Relaxed point defects in MgC20N2F28 (P-1)

Each is one defect in a periodic cell, named by the atoms that it adds and removes. Nearby atoms may have rearranged, and its site needn't be the most stable one. Unless it was free, the lattice is the bulk crystal's, which may come from another functional.

Zn in place of one C atom (C39F56Mg2N4Zn, charge +2), loosely relaxed in r2SCAN+rVV10:
102
Lattice="-4.0493 9.5132 -0.0533 -1.9193 -4.723 9.2583 7.2109 4.6154 9.0317" pbc="T T T"
Mg -0.002 -0.014 0.064
F -0.538 3.704 1.166
C -1.19 4.854 1.331
C -2.607 7.299 1.627
N -3.29 8.498 1.584
C -2.444 4.877 1.929
C -3.136 6.069 2.076
C 1.117 1.185 2.532
C 0.447 -0.216 2.788
C -1.1 -0.011 2.825
F 0.642 2.2 3.235
F -1.559 0.843 3.728
F -1.79 8.456 4.036
F -0.362 4.431 4.108
C -3.094 8.786 4.103
F 0.415 6.407 4.547
F -3.772 7.707 4.505
C -0.379 5.437 5.01
F 0.82 0.229 5.101
F -1.638 5.914 5.065
F 2.089 4.103 5.359
F -0.001 2.516 5.894
F -1.891 3.544 6.199
F -4.117 5.76 6.236
C 0.067 4.905 6.413
F 0.872 8.094 6.386
C -0.603 3.495 6.542
C 1.62 4.727 6.453
F -1.341 -1.335 6.624
F 4.764 3.537 6.574
F 2.242 5.905 6.566
F -0.39 10.434 6.59
F -2.631 1.031 6.756
C -0.32 8.109 6.977
C -0.961 9.334 7.088
F 1.943 3.975 7.537
N -0.44 5.633 7.546
C -0.884 6.925 7.525
F -4.468 4.205 7.729
C 1.872 -0.072 7.806
F 1.28 1.121 7.945
F -0.608 3.109 7.9
F 2.324 12.59 7.936
C 4.7 6.997 8.033
C 4.036 8.204 8.087
C -2.091 7.13 8.241
C 1.29 -1.192 8.396
F 4.122 5.911 8.552
F 2.83 8.303 8.648
F -2.639 6.023 8.829
F 0.134 -1.092 9.056
F 4.12 3.194 9.191
Mg -0.906 4.612 9.293
F 1.274 10.349 9.446
F -1.319 1.317 9.602
C 3.428 2.234 9.79
F -2.659 3.662 9.859
C 0.034 10.568 9.922
F 1.457 6.368 10.038
C -2.541 1.322 10.155
C -3.251 2.491 10.304
F -1.009 -3.2 10.435
Zn 1.556 2.43 10.386
N 0.504 3.92 10.591
F 5.779 5.135 10.585
C -0.543 9.475 10.621
F 0.244 8.425 10.697
F 3.06 5.221 10.944
F -1.083 5.928 10.918
C 1.222 0.681 11.229
C 1.886 5.823 11.195
C 2.243 -0.211 11.299
F 4.228 8.341 11.363
F 2.852 10.638 11.642
C 0.831 4.754 11.681
F 0.097 0.312 11.83
F 2.079 -1.376 11.944
F 5.444 3.46 11.947
F -3.532 5.91 11.883
C -0.477 5.453 12.111
F 2.098 6.805 12.08
F 2.583 3.37 12.594
F -1.349 4.581 12.62
C 1.429 4.016 12.931
F -0.368 6.482 12.925
F 0.466 9.104 13.242
F 0.594 3.072 13.389
F 5.042 1.638 13.806
F 1.709 4.865 13.938
C 4.375 0.558 14.229
F 3.069 0.882 14.298
F 2.745 8.339 14.613
F 0.511 7.161 15.143
C 2.376 9.277 15.471
C 0.847 9.566 15.543
C 0.114 8.203 15.854
C 4.625 3.309 16.144
C 3.985 4.53 16.226
N 4.651 0.896 16.73
C 4.042 2.13 16.664
C 2.727 4.622 16.821
F 2.125 5.806 16.925

Zn in place of one C atom (C39F56Mg2N4Zn, charge +1, atomic moments summing to 0.7 μB), loosely relaxed in r2SCAN+rVV10:
102
Lattice="-4.0493 9.5132 -0.0533 -1.9193 -4.723 9.2583 7.2109 4.6154 9.0317" pbc="T T T"
Mg -4.011 9.522 -0.006
F -0.499 3.731 1.23
C -1.163 4.882 1.376
C -2.609 7.319 1.629
N -3.321 8.512 1.578
C -2.435 4.893 1.928
C -3.139 6.083 2.045
C 1.136 1.196 2.541
C 0.453 -0.196 2.782
C -1.092 0.029 2.823
F 0.675 2.213 3.256
F -1.546 0.884 3.734
F -1.798 8.458 4.043
F -0.377 4.42 4.11
C -3.103 8.79 4.096
F 0.386 6.402 4.546
F -3.786 7.708 4.483
C -0.401 5.425 5.017
F 0.807 0.225 5.102
F -1.661 5.895 5.063
F 2.071 4.074 5.346
F -0.016 2.507 5.909
F -1.906 3.537 6.202
F -4.107 5.715 6.2
C 1.603 4.718 6.433
C 0.05 4.906 6.42
F 0.855 8.118 6.383
C -0.616 3.497 6.545
F 2.233 5.892 6.523
F 4.757 3.536 6.586
F -0.409 10.446 6.609
F -1.3 -1.296 6.692
F -2.625 1.045 6.801
C -0.337 8.116 6.994
C -0.982 9.342 7.111
F 1.94 3.979 7.527
C -0.896 6.933 7.516
N -0.405 5.643 7.558
F -4.442 4.132 7.669
C 1.86 -0.059 7.835
F -0.621 3.112 7.908
F 2.322 12.593 7.943
F 1.277 1.148 8.005
C 4.71 6.965 7.952
C 4.031 8.17 8.027
C -2.104 7.13 8.206
C 1.287 -1.184 8.405
F 4.123 5.869 8.464
F 2.816 8.241 8.594
F -2.652 6.013 8.809
F 0.149 -1.088 9.106
F 4.122 3.205 9.183
Mg -0.927 4.646 9.249
F 1.26 10.344 9.414
F -1.279 1.367 9.681
C 3.432 2.245 9.786
F -2.626 3.689 9.927
C 0.029 10.57 9.906
F 1.444 6.322 10.005
C -2.511 1.35 10.223
Zn 1.567 2.39 10.374
C -3.235 2.515 10.365
F -0.985 -3.176 10.454
N 0.513 3.913 10.578
F 5.784 5.181 10.594
C -0.552 9.482 10.602
F 0.235 8.428 10.668
F -1.072 5.923 10.919
F 3.065 5.239 10.958
C 1.215 0.669 11.241
C 1.874 5.819 11.179
C 2.246 -0.217 11.3
F 4.23 8.352 11.356
F 2.834 10.638 11.586
C 0.833 4.751 11.689
F 2.097 -1.387 11.943
F 0.102 0.281 11.86
F -3.511 5.911 11.897
F 5.438 3.506 11.951
F 2.042 6.818 12.05
C -0.487 5.433 12.109
F 2.587 3.367 12.588
F -1.352 4.531 12.58
C 1.438 4.008 12.929
F -0.394 6.441 12.948
F 0.446 9.113 13.243
F 0.6 3.063 13.379
F 5.037 1.638 13.826
F 1.71 4.863 13.925
C 4.368 0.559 14.25
F 3.062 0.888 14.316
F 2.725 8.311 14.545
F 0.495 7.148 15.157
C 2.376 9.237 15.435
C 0.852 9.556 15.552
C 0.111 8.205 15.865
C 4.655 3.318 16.204
C 3.989 4.532 16.261
N 4.756 0.91 16.73
C 4.075 2.127 16.661
C 2.716 4.598 16.805
F 2.096 5.784 16.915

Ge in place of one N atom (C40F56GeMg2N3, charge -1), loosely relaxed in r2SCAN+rVV10:
102
Lattice="-4.0493 9.5132 -0.0533 -1.9193 -4.723 9.2583 7.2109 4.6154 9.0317" pbc="T T T"
F -0.535 3.701 1.234
C -1.202 4.862 1.343
N -3.329 8.498 1.512
C -2.627 7.293 1.559
C -2.415 4.902 2.002
C -3.126 6.089 2.08
C 1.223 1.17 2.485
C 0.479 -0.198 2.712
C -1.054 0.065 2.742
F 0.779 2.213 3.178
F -1.491 0.93 3.656
F -0.151 4.722 3.897
F -1.812 8.425 4.01
C -3.097 8.814 4.045
F -3.831 7.788 4.496
F 0.33 6.7 4.658
C -0.36 5.591 4.916
F -1.676 5.907 4.909
F 0.853 0.301 5.009
F 1.932 3.69 5.273
F -0.486 2.639 5.478
F -4.232 5.588 6.048
F 2.313 5.67 6.074
C 1.559 4.58 6.198
F -2.105 3.829 6.295
C 0.038 4.93 6.254
C -0.787 3.595 6.365
F -1.521 -1.114 6.55
F 4.513 3.765 6.647
F 1.029 8.148 6.673
F -0.338 10.462 6.721
F -2.936 1.152 6.816
C -0.249 8.118 7.076
C -0.933 9.323 7.122
F 1.894 4.014 7.433
N -0.163 5.676 7.461
C -0.837 6.9 7.458
F -0.558 3.053 7.608
F -4.626 4.053 7.569
C 1.825 -0.141 7.675
F 1.175 1.029 7.751
C -2.13 7.011 7.987
C 4.67 6.97 8.017
F 2.03 12.832 8.046
C -2.815 8.21 8.086
C 3.941 8.136 8.166
F 4.139 5.829 8.504
F -2.745 5.904 8.461
F 0.025 -1.255 8.725
F 2.772 8.134 8.819
Mg 0.446 4.505 9.024
Mg -5.809 4.871 9.176
F -1.462 1.208 9.335
F 1.178 10.78 9.437
F -2.8 3.585 9.59
F 3.438 3.258 9.777
C -2.603 1.289 10.038
C -0.017 10.545 10.024
F 1.555 5.945 10.103
F 0.501 8.236 10.107
C -3.305 2.475 10.166
C 3.104 2.037 10.287
C -0.357 9.241 10.342
F -0.85 -3.188 10.391
F 5.854 5.24 10.517
C 2.441 -0.536 10.917
C 1.863 1.828 10.875
Ge 0.241 3.004 11.113
F -2 7.714 11.095
C 1.581 0.505 11.177
F -0.944 5.536 11.225
F 3.257 5.277 11.294
C 2.005 5.726 11.431
F 4.315 8.389 11.583
F 0.392 0.141 11.735
F 2.874 10.66 11.698
F 5.454 3.56 11.865
F -3.442 5.817 11.884
F 2.111 6.978 11.932
C 1.084 4.786 12.172
C -0.254 5.462 12.409
F -0.2 6.741 12.859
F 2.964 3.821 13.287
F -1.039 4.803 13.285
F 0.198 9.184 13.256
C 1.735 4.372 13.465
F 4.95 1.671 13.789
C 4.209 0.647 14.24
F 1.02 3.478 14.172
F 2.937 1.071 14.339
F 1.937 5.446 14.312
F 2.408 8.212 14.463
F 0.171 7.224 15.325
C 2.177 9.178 15.343
C 0.698 9.628 15.537
C -0.143 8.354 15.945
C 4.493 3.431 16.188
C 3.772 4.608 16.31
N 4.782 1.036 16.682
C 4.014 2.205 16.671
C 2.536 4.6 16.932
F 1.854 5.745 17.092

Ge in place of one N atom (C40F56GeMg2N3, charge +1), loosely relaxed in r2SCAN+rVV10:
102
Lattice="-4.0493 9.5132 -0.0533 -1.9193 -4.723 9.2583 7.2109 4.6154 9.0317" pbc="T T T"
F -0.617 3.73 1.339
C -1.276 4.887 1.442
C -2.709 7.34 1.624
N -3.409 8.54 1.568
C -2.571 4.916 1.939
C -3.271 6.111 2.012
C 1.269 1.198 2.475
C 0.478 -0.124 2.764
C -1.041 0.223 2.854
F 1.037 2.233 3.27
F -1.365 1.219 3.674
F -0.262 4.458 4.027
F -1.775 8.589 4.058
C -3.103 8.837 4.075
F -3.727 7.701 4.401
F 0.508 6.42 4.497
F -1.594 5.98 4.838
C -0.348 5.48 4.914
F 0.712 0.227 5.103
F 2.076 4.183 5.431
F -0.026 2.563 5.847
F -1.951 3.569 5.873
F -4.117 5.548 6.051
F 0.632 8.189 6.281
C -0.722 3.544 6.392
C -0.042 4.96 6.356
C 1.506 4.78 6.491
F -0.662 10.496 6.5
F -1.345 -1.247 6.629
F 4.657 3.642 6.673
F 2.101 5.957 6.689
F -2.71 1.072 6.871
C -0.552 8.174 6.909
C -1.206 9.394 7.04
C -1.085 6.979 7.428
N -0.578 5.687 7.467
F 1.762 3.99 7.581
F -4.47 4.073 7.625
F -0.93 3.152 7.739
C 1.654 -0.013 7.795
F 1.038 1.173 7.936
C 4.73 6.915 7.941
F 2.257 12.63 7.959
C 4.023 8.098 8.072
C -2.266 7.178 8.162
C 1.118 -1.142 8.389
F 4.186 5.788 8.44
F 2.811 8.109 8.651
F -2.759 6.055 8.828
F 1.357 10.409 9.018
F 0.006 -1.06 9.129
Mg -1.199 4.679 9.087
Mg 7.166 4.661 9.073
F 4.023 3.256 9.38
C 0.224 10.453 9.723
F -1.347 1.355 9.801
C 3.561 2.118 9.932
F -2.706 3.678 9.942
F 0.333 8.127 10.03
F 1.939 5.626 10.153
C -2.6 1.345 10.294
C -0.294 9.282 10.261
F -1.006 -3.119 10.44
C -3.326 2.512 10.395
Ge 0.939 3.461 10.373
C 2.357 2.147 10.608
F 5.771 5.252 10.597
F -0.766 5.689 10.933
C 2.569 -0.225 11.038
C 1.889 0.969 11.163
F 4.073 8.385 11.364
F -1.962 8.149 11.499
F 2.677 10.685 11.488
C 1.976 5.746 11.562
F -3.379 5.77 11.632
F 0.688 1.006 11.796
F 3.254 5.578 11.895
F 1.622 6.988 11.867
C 1.058 4.656 12.092
F 5.431 3.771 12.17
C -0.385 5.105 12.194
F -1.206 4.048 12.33
F -0.7 6.008 13.099
F 0.408 9.046 13.215
F 2.776 3.498 13.257
C 1.577 4.092 13.408
F 5.026 1.578 13.768
F 0.735 3.178 13.914
C 4.344 0.511 14.204
F 3.041 0.853 14.27
F 1.725 5.084 14.324
F 2.593 8.127 14.541
F 0.275 7.135 15.186
C 2.321 9.121 15.385
C 0.817 9.523 15.517
C 0.002 8.23 15.885
C 4.63 3.334 16.189
C 3.945 4.532 16.317
C 4.084 2.118 16.621
N 4.808 0.924 16.666
C 2.682 4.554 16.888
F 2.036 5.723 17.032

Ge in place of one N atom (C40F56GeMg2N3, atomic moments summing to 0.5 μB), loosely relaxed in r2SCAN+rVV10:
102
Lattice="-4.0493 9.5132 -0.0533 -1.9193 -4.723 9.2583 7.2109 4.6154 9.0317" pbc="T T T"
F -0.557 3.698 1.267
C -1.215 4.862 1.372
N -3.318 8.517 1.524
C -2.623 7.31 1.57
C -2.461 4.904 1.969
C -3.161 6.099 2.036
C 1.279 1.16 2.517
C 0.501 -0.186 2.732
C -1.025 0.114 2.76
F 0.9 2.202 3.251
F -1.44 1.008 3.656
F -0.13 4.572 3.958
F -1.813 8.422 4.047
C -3.106 8.795 4.062
F -3.833 7.747 4.465
F 0.39 6.595 4.55
F -1.646 5.884 4.816
C -0.347 5.53 4.89
F 0.809 0.259 5.045
F 1.946 3.714 5.519
F -0.423 2.61 5.712
F -4.244 5.567 6.033
F 2.266 5.74 6.226
F -2.128 3.832 6.26
C -0.011 4.983 6.298
C 1.514 4.65 6.368
C -0.822 3.64 6.454
F 0.844 8.257 6.475
F -1.496 -1.138 6.573
F -0.509 10.574 6.604
F 4.507 3.776 6.741
F -2.903 1.146 6.825
C -0.411 8.23 6.945
C -1.082 9.44 7.046
N -0.304 5.801 7.437
C -0.979 7.019 7.372
F -4.606 4.068 7.593
C 1.717 -0.015 7.694
F 1.758 4.165 7.654
F 1.088 1.164 7.824
F -0.692 3.228 7.781
C 4.663 6.968 8
C -2.241 7.135 7.972
C 3.928 8.134 8.117
F 2.077 12.79 8.062
C 1.14 -1.176 8.18
F 4.129 5.835 8.5
F -2.804 6.023 8.506
F 2.729 8.126 8.718
F -0.028 -1.124 8.84
Mg 0.073 4.75 9.095
Mg -5.803 4.892 9.194
F 1.217 10.528 9.229
F -1.398 1.229 9.477
F -2.705 3.615 9.736
F 3.662 3.146 9.787
F 0.39 8.03 9.921
C 0.077 10.376 9.921
F 1.653 5.79 10.001
C -2.578 1.298 10.117
C -3.27 2.49 10.243
C 3.3 1.936 10.274
C -0.344 9.098 10.267
F -0.822 -3.165 10.44
F 5.882 5.267 10.525
Ge 0.558 3.005 10.938
F -0.765 5.548 10.934
C 2.496 -0.601 10.966
C 2.104 1.791 10.961
F -2.019 7.68 11.155
C 1.747 0.501 11.312
F 3.323 5.308 11.311
C 2.053 5.696 11.362
F 4.225 8.386 11.495
F 2.812 10.677 11.59
F 2.027 6.961 11.808
F 5.461 3.623 11.911
F -3.383 5.753 11.872
F 0.577 0.264 11.954
C 1.143 4.736 12.102
C -0.233 5.352 12.25
F -0.304 6.554 12.824
F -1.108 4.555 12.866
F 2.975 3.829 13.32
F 0.179 9.119 13.287
C 1.738 4.358 13.442
F 4.927 1.621 13.779
F 0.981 3.444 14.082
C 4.197 0.604 14.256
F 1.853 5.434 14.274
F 2.921 1.024 14.354
F 2.399 8.172 14.502
F 0.112 7.216 15.318
C 2.175 9.159 15.363
C 0.693 9.606 15.558
C -0.15 8.34 15.98
C 4.509 3.42 16.194
C 3.793 4.602 16.309
N 4.779 1.025 16.694
C 4.016 2.197 16.673
C 2.54 4.6 16.901
F 1.86 5.748 17.044

Na in place of one Mg atom (C40F56MgN4Na, charge -1), loosely relaxed in r2SCAN+rVV10:
102
Lattice="-4.0493 9.5132 -0.0533 -1.9193 -4.723 9.2583 7.2109 4.6154 9.0317" pbc="T T T"
F -0.632 3.564 1.172
C -1.254 4.739 1.383
C -2.589 7.215 1.797
N -3.314 8.379 1.784
C -2.435 4.784 2.103
C -3.08 5.994 2.298
C 1.387 1.135 2.459
C 0.632 -0.197 2.87
C -0.888 0.17 3.029
F 0.995 2.245 3.115
F -1.189 1.004 4.039
F -1.617 8.406 4.122
F -0.419 4.26 4.165
C -2.864 8.921 4.204
F 0.253 6.298 4.558
F -3.641 8.002 4.801
F 1.258 0.482 5.091
C -0.467 5.278 5.054
F -1.746 5.685 5.148
F 1.849 3.421 5.432
F 2.332 5.461 5.966
F -0.453 2.411 6.142
F 4.504 3.503 6.131
C 1.575 4.415 6.27
F -4.404 5.879 6.266
F -1.747 -1.264 6.403
C 0.072 4.809 6.424
F 1.065 8.152 6.46
F -2.984 1.086 6.703
F -0.276 10.479 6.703
C -0.727 3.515 6.829
F -2.04 3.723 6.819
C -0.16 8.131 7.014
C -0.836 9.334 7.13
F 2.004 3.979 7.545
F -4.743 4.085 7.459
N 0.032 5.737 7.509
C -0.709 6.921 7.459
C 1.945 -0.156 7.738
F 1.856 12.555 7.665
F 1.299 1.013 7.87
C 4.386 7.024 7.907
C -1.995 6.996 8.014
C -2.699 8.185 8.12
C 3.764 8.241 8.114
F -0.389 3.228 8.162
F 3.776 5.927 8.422
F -2.566 5.877 8.491
F 0.126 -1.296 8.718
F 2.6 8.317 8.792
Na 6.991 4.505 9.075
Mg 0.732 4.761 9.104
F -1.514 1.135 9.382
F 1.235 10.715 9.598
F -2.767 3.495 9.778
F 3.948 3.552 9.81
C -2.643 1.184 10.119
C 4.035 1.232 10.139
C 3.343 2.427 10.239
F 1.678 6.271 10.231
C -3.301 2.383 10.334
F -0.715 -3.326 10.396
F 0.018 8.395 10.365
C -0.626 9.567 10.477
F -0.705 5.376 10.618
C 2.037 2.506 10.741
N 1.329 3.708 10.689
F 5.902 5.407 10.904
C 2.134 0.09 11.035
C 1.453 1.292 11.132
F 1.553 -1.058 11.425
F 0.196 1.267 11.607
F 3.288 5.68 11.581
C 1.975 5.885 11.552
F 4.259 8.26 11.643
C 1.174 4.562 11.824
F -3.25 5.797 11.848
C -0.345 4.913 11.9
F 2.969 10.587 12.013
F -1.093 3.84 12.129
F 5.567 3.692 12.206
F 1.676 6.936 12.307
F -0.687 5.877 12.751
F 0.181 9.063 13.064
F 2.93 3.673 13.163
C 1.63 4.019 13.197
F 4.897 1.572 13.556
F 0.926 2.941 13.571
C 4.155 0.56 14.026
F 2.87 0.977 14.04
F 1.48 4.965 14.149
F 2.555 8.576 14.319
F 0.358 7.188 14.903
C 2.115 9.348 15.331
C 4.613 0.09 15.424
C -0.148 8.21 15.618
C 4.258 3.348 16.036
C 3.645 4.579 16.208
N 4.303 0.908 16.517
C 3.696 2.135 16.49
C 2.438 4.667 16.879
F 1.847 5.863 17.061

Na in place of one Mg atom (C40F56MgN4Na, charge +1), loosely relaxed in r2SCAN+rVV10:
102
Lattice="-4.0493 9.5132 -0.0533 -1.9193 -4.723 9.2583 7.2109 4.6154 9.0317" pbc="T T T"
F -0.71 3.591 0.962
C -1.267 4.774 1.182
C -2.412 7.323 1.739
N -2.87 8.562 1.8
C -2.347 4.881 2.072
C -2.878 6.114 2.366
C 1.29 1.267 2.621
C 0.69 -0.166 2.933
C -0.867 -0.044 2.94
F -3.931 6.165 3.172
F 0.689 2.264 3.278
F -1.33 0.629 3.994
F -0.283 4.514 4.082
F -1.627 8.446 4.249
C -2.864 8.97 4.308
F 0.307 6.523 4.676
F -3.665 8.071 4.899
C -0.393 5.447 5.058
F -1.697 5.797 5.127
F 1.221 0.547 5.151
F 1.951 3.594 5.44
F -0.409 2.517 5.922
F 4.61 3.376 6.123
F 2.365 5.62 6.097
C 1.617 4.54 6.312
F -4.51 6.044 6.309
C 0.095 4.884 6.41
F -3.129 1.041 6.594
C -0.7 3.558 6.696
F -2.018 3.754 6.686
F 1.133 8.16 6.707
F -0.206 10.502 6.862
C -0.142 8.15 7.137
C -0.81 9.36 7.224
F -4.696 4.164 7.381
C -0.739 6.941 7.519
F 2.001 4.063 7.581
N -0.053 5.729 7.552
C 1.936 -0.107 7.749
F 1.987 12.602 7.694
F 1.293 1.066 7.85
F -0.383 3.174 8.009
C -2.052 7.038 8.005
C 4.469 7.005 8.15
C -2.745 8.232 8.077
F -2.674 5.921 8.427
C 3.877 8.217 8.378
F 0.037 -1.244 8.584
F 3.969 5.92 8.736
F -1.566 1.063 9.071
Mg 0.596 4.698 9.128
Na -5.95 4.804 9.198
F 2.808 8.346 9.164
F -2.722 3.493 9.501
F 1.196 10.697 9.666
F 3.888 3.521 9.831
C -2.633 1.199 9.856
C -3.225 2.409 10.09
C 3.976 1.207 10.166
C 3.274 2.397 10.246
F 1.607 6.226 10.218
F -0.045 8.37 10.375
F -0.742 -3.175 10.55
C -0.695 9.538 10.484
C 1.96 2.47 10.729
N 1.254 3.672 10.7
F -0.78 5.365 10.674
F 5.94 5.241 10.839
C 2.049 0.049 11.008
C 1.37 1.253 11.098
F 1.452 -1.103 11.353
F 0.096 1.225 11.53
F 3.247 5.66 11.547
C 1.929 5.854 11.533
F 4.37 8.383 11.646
C 1.132 4.532 11.836
F 5.757 3.374 11.924
C -0.385 4.894 11.945
F -3.373 6.048 12.122
F -1.137 3.82 12.177
F 1.645 6.908 12.293
F -0.703 5.846 12.814
F 2.936 3.629 13.114
F 0.017 8.876 13.086
C 1.632 3.977 13.187
F 4.901 1.354 13.339
F 0.938 2.896 13.567
C 4.104 0.452 13.932
F 2.867 0.974 13.992
F 1.519 4.91 14.163
F 2.563 8.795 14.224
F 0.544 7.158 14.964
F 5.178 3.261 15.069
C 2.113 9.463 15.287
C 0.554 9.584 15.304
C -0.052 8.156 15.622
C 4.124 3.305 15.874
C 3.592 4.538 16.164
N 4.122 0.86 16.437
C 3.655 2.097 16.498
C 2.51 4.643 17.053
F 1.949 5.823 17.275

Na in place of one Mg atom (C40F56MgN4Na, atomic moments summing to 0.7 μB), loosely relaxed in r2SCAN+rVV10:
102
Lattice="-4.0493 9.5132 -0.0533 -1.9193 -4.723 9.2583 7.2109 4.6154 9.0317" pbc="T T T"
F -0.665 3.572 1.029
C -1.226 4.762 1.264
C -2.418 7.3 1.759
N -2.958 8.538 1.767
C -2.326 4.871 2.107
C -2.892 6.105 2.361
C 1.306 1.246 2.594
C 0.68 -0.172 2.91
C -0.875 -0.012 2.954
F 0.731 2.261 3.253
F -1.328 0.681 4.005
F -0.26 4.505 4.093
F -1.623 8.451 4.225
C -2.868 8.962 4.277
F 0.308 6.519 4.685
F -3.659 8.058 4.875
F 1.223 0.538 5.132
C -0.39 5.439 5.063
F -1.694 5.785 5.121
F 1.939 3.57 5.44
F -0.422 2.511 5.939
F -1.991 -1.333 6.064
F 2.369 5.595 6.087
F 4.591 3.404 6.162
C 1.616 4.522 6.313
F -4.48 5.999 6.267
C 0.097 4.879 6.416
F -3.146 1.043 6.538
C -0.708 3.561 6.705
F -2.025 3.758 6.692
F 1.136 8.176 6.711
F -0.211 10.507 6.869
C -0.138 8.155 7.144
C -0.814 9.361 7.224
F -4.692 4.133 7.367
C -0.733 6.94 7.51
F 2.001 4.042 7.581
N -0.027 5.737 7.55
C 1.93 -0.12 7.739
F 1.963 12.607 7.717
F 1.284 1.052 7.841
F -0.385 3.176 8.016
C -2.048 7.027 7.984
C 4.461 7.017 8.086
C -2.748 8.219 8.064
C 3.864 8.235 8.313
F -2.664 5.907 8.405
F 0.034 -1.266 8.565
F 3.95 5.932 8.689
F -1.553 1.069 9.125
Mg 0.604 4.703 9.123
F 2.794 8.344 9.113
Na -5.949 4.804 9.197
F -2.705 3.484 9.548
F 1.202 10.711 9.678
F 3.884 3.527 9.842
C -2.623 1.182 9.924
C 3.983 1.215 10.177
C -3.219 2.399 10.151
F 1.614 6.231 10.215
C 3.275 2.401 10.259
F -0.033 8.381 10.389
F -0.717 -3.179 10.527
C -0.687 9.548 10.496
C 1.96 2.476 10.734
N 1.243 3.673 10.694
F -0.774 5.379 10.67
F 5.938 5.279 10.854
C 2.057 0.056 11.009
C 1.373 1.257 11.096
F 1.461 -1.096 11.359
F 0.099 1.226 11.53
F 3.254 5.657 11.54
C 1.938 5.855 11.529
F 4.381 8.377 11.702
C 1.134 4.537 11.826
C -0.381 4.905 11.939
F 5.722 3.416 11.961
F -3.352 6.019 12.088
F -1.137 3.836 12.173
F 3.233 10.756 12.174
F 1.655 6.91 12.289
F -0.698 5.861 12.809
F 2.928 3.638 13.119
F 0.009 8.881 13.107
C 1.624 3.983 13.181
F 4.89 1.362 13.361
F 0.928 2.901 13.559
C 4.102 0.457 13.962
F 2.857 0.967 14.019
F 1.495 4.917 14.151
F 2.562 8.74 14.217
F 0.507 7.16 14.992
C 2.114 9.429 15.272
C 4.609 0.081 15.381
C -0.065 8.178 15.651
C 4.134 3.317 15.876
C 3.563 4.548 16.132
N 4.207 0.888 16.47
C 3.661 2.123 16.479
C 2.463 4.657 16.975
F 1.9 5.846 17.212

Cu in place of one Mg atom (C40CuF56MgN4, charge -1), loosely relaxed in r2SCAN+rVV10:
102
Lattice="-4.0493 9.5132 -0.0533 -1.9193 -4.723 9.2583 7.2109 4.6154 9.0317" pbc="T T T"
Cu -0.001 0.002 -0.001
F -0.831 3.814 1.327
C -1.473 4.991 1.394
C -2.819 7.494 1.52
N -3.445 8.736 1.537
C -2.754 5.075 1.913
C -3.409 6.296 1.958
C 1.296 1.341 2.584
C 0.487 0.005 2.77
C -1.028 0.362 2.989
F 0.98 2.29 3.491
F -1.782 8.376 3.884
C -3.035 8.865 4.022
F -0.443 4.409 4.138
F -1.306 0.938 4.18
F -3.817 7.846 4.42
F 0.29 6.413 4.553
C -0.452 5.41 5.048
F 1.06 0.248 5.093
F -1.72 5.845 5.156
F 2.004 3.763 5.356
F -0.199 2.499 6.02
F 2.338 5.736 6.172
F 4.594 3.511 6.316
C 1.623 4.623 6.293
F -4.178 5.532 6.323
C 0.093 4.91 6.41
F 1.029 8.141 6.387
F -0.302 10.468 6.47
F -1.953 3.649 6.576
C -0.635 3.547 6.709
F -1.315 -1.51 6.754
F -2.616 0.838 6.851
C -0.185 8.156 6.964
C -0.849 9.37 7.018
F -4.538 3.552 7.158
F 1.988 4.057 7.534
C -0.736 6.98 7.495
N -0.068 5.755 7.55
F 2.054 12.243 7.604
C 1.976 -0.047 7.707
F 1.353 1.139 7.801
C 4.687 6.783 8.009
F -0.414 3.225 8.061
C -1.987 7.121 8.117
C 4.02 7.992 8.071
C -2.644 8.337 8.215
F 4.049 5.694 8.48
F 2.783 8.071 8.599
F -2.56 6.044 8.679
F 0.247 -1.063 8.935
Mg 0.624 4.705 9.118
F 1.001 10.467 9.3
F -1.548 1.334 9.636
F 3.808 3.358 9.562
F -2.812 3.709 9.756
C 3.891 1.067 10.019
C 3.232 2.28 10.12
C -2.785 1.414 10.166
C -3.453 2.623 10.229
F 1.659 6.183 10.181
F -0.11 8.267 10.435
C -0.733 9.454 10.528
F -0.817 -2.832 10.631
C 1.98 2.426 10.739
N 1.313 3.652 10.685
F -0.744 5.348 10.703
F 5.777 5.847 11.063
C 2.09 0.032 11.214
C 1.43 1.249 11.266
F 3.852 8.568 11.384
C 1.879 5.857 11.531
F 2.551 10.918 11.484
F 3.197 5.756 11.667
F 1.541 -1.066 11.761
F 0.214 1.263 11.84
C 1.15 4.494 11.828
F 5.415 3.88 11.928
C -0.38 4.779 11.944
F -3.346 5.884 11.899
F -1.096 3.666 12.061
F 1.442 6.904 12.223
F -0.762 5.638 12.881
F 2.962 3.556 13.081
F 0.174 9.158 13.146
C 1.694 3.99 13.188
F 0.952 2.985 13.678
F 5.053 1.561 13.816
F 2.552 8.493 14.046
F 1.683 4.988 14.1
C 4.272 0.543 14.215
F 3.019 1.034 14.357
F 0.285 7.113 14.747
C 2.268 9.05 15.245
C 0.752 9.405 15.467
C -0.048 8.062 15.647
C 4.645 3.113 16.28
C 3.987 4.333 16.324
N 4.678 0.672 16.7
C 4.054 1.915 16.719
C 2.706 4.417 16.843
F 2.066 5.594 16.908
